Relaxed structures: In0.75Ga0.25As0.4375P0.5625/In0.75Al0.25As0.5P0.5 on In0.75Al0.25As(001)

Each layer is strained to the substrate's lattice, and an alloy is one quasirandom cell.

Bulk In0.75Ga0.25As0.4375P0.5625, strained in its (001) plane (7 As, 4 Ga, 12 In and 9 P atoms), relaxed in r2SCAN+rVV10:
32
Lattice="8.4584 0 0 0 8.4584 0 0 0 11.4615" pbc="T T T"
In 4.3 4.275 0.691
In 4.259 8.409 0.654
In 8.392 4.293 0.791
In 8.441 8.398 0.755
As 2.143 4.325 2.209
As 2.136 8.36 2.248
P 6.315 4.326 2.251
As 6.329 8.37 2.286
Ga 2.159 6.318 3.639
Ga 6.299 6.275 3.611
In 2.099 2.136 3.696
In 6.351 2.186 3.655
P 4.24 6.32 4.884
As 8.447 6.237 4.958
P 4.25 2.123 5.071
P 8.428 2.232 5.152
In 4.244 4.275 6.428
In 4.295 8.399 6.379
In 8.391 8.448 6.433
Ga 8.435 4.244 6.473
As 2.133 0.005 7.843
P 2.025 4.236 7.754
P 6.422 4.331 7.84
P 6.323 8.353 7.926
In 6.319 2.133 9.243
Ga 6.319 6.322 9.211
In 2.143 2.189 9.289
In 2.143 6.28 9.264
P 4.35 6.315 10.598
As 8.346 6.332 10.625
P 4.247 2.137 10.743
As 8.445 2.129 10.784

A superlattice of the two layers (6 Al, 23 As, 6 Ga, 36 In and 25 P atoms), relaxed in r2SCAN:
96
Lattice="8.4584 0 0 0 8.4584 0 0 0 34.4634" pbc="T T T"
In 8.402 4.249 0.725
In 8.423 8.45 0.738
In 4.263 0.048 0.798
In 4.283 4.192 0.778
As 2.102 4.275 2.241
P 6.353 4.315 2.256
As 2.09 8.407 2.292
As 6.368 8.384 2.348
Ga 2.143 6.316 3.63
Ga 6.315 6.264 3.628
In 6.377 2.2 3.704
In 2.069 2.136 3.782
P 4.235 6.317 4.882
As 8.451 6.232 4.987
P 4.256 2.125 5.098
P 8.417 2.231 5.234
In 4.244 4.281 6.449
In 4.296 8.393 6.403
Ga 8.436 4.251 6.516
In 8.39 8.433 6.48
P 2.028 4.239 7.782
As 2.137 0.002 7.883
P 6.421 4.335 7.867
P 6.319 8.348 7.967
Ga 6.319 6.313 9.244
In 6.326 2.14 9.28
In 2.137 2.198 9.322
In 2.137 6.272 9.299
P 4.35 6.296 10.611
As 8.343 6.311 10.669
As 8.447 2.147 10.841
P 4.245 2.154 10.767
In 4.256 8.402 12.087
In 4.305 4.284 12.196
In 8.448 8.39 12.239
In 8.387 4.302 12.346
As 2.17 4.348 13.746
As 2.166 8.334 13.695
As 6.304 8.357 13.718
P 6.288 4.332 13.803
In 2.154 2.097 15.133
In 6.307 2.127 15.13
Ga 6.262 6.328 15.121
Ga 2.209 6.356 15.175
As 8.434 6.333 16.404
P 8.454 2.119 16.494
P 4.266 6.43 16.51
P 4.236 2.015 16.612
In 8.421 0.024 17.927
In 4.282 4.235 17.921
Al 4.263 8.448 17.879
In 8.395 4.197 17.959
As 2.231 8.448 19.279
As 6.22 0.096 19.396
As 2.127 4.234 19.385
P 6.319 4.119 19.461
Al 6.293 2.151 20.833
In 6.318 6.306 20.806
In 2.182 2.088 20.86
In 2.147 6.37 20.867
P 8.351 2.117 22.089
P 8.444 6.34 22.201
P 4.351 2.129 22.307
As 4.254 6.334 22.431
In 8.39 0.026 23.56
Al 4.302 0.078 23.615
In 8.443 4.202 23.598
Al 4.252 4.155 23.663
As 2.205 0.029 24.927
P 2.22 4.2 24.948
P 6.249 0.018 24.965
P 6.243 4.213 24.979
In 6.325 2.107 26.432
In 2.181 6.31 26.43
In 6.282 6.354 26.395
In 2.126 2.15 26.471
P 8.44 2.132 27.846
As 8.438 6.322 27.884
As 4.241 2.032 28.023
As 4.257 6.427 28.068
In 8.437 0.066 29.333
Al 4.252 0.029 29.443
In 8.38 4.155 29.391
In 4.301 4.203 29.498
As 2.185 0.035 30.785
As 6.275 0.133 30.871
As 2.081 4.205 30.873
P 6.373 4.104 30.989
In 6.375 6.337 32.269
In 2.074 6.37 32.312
In 2.116 2.102 32.41
Al 6.344 2.138 32.368
P 4.351 2.117 33.74
P 8.337 2.108 33.734
P 8.441 6.36 33.748
As 4.238 6.352 33.773
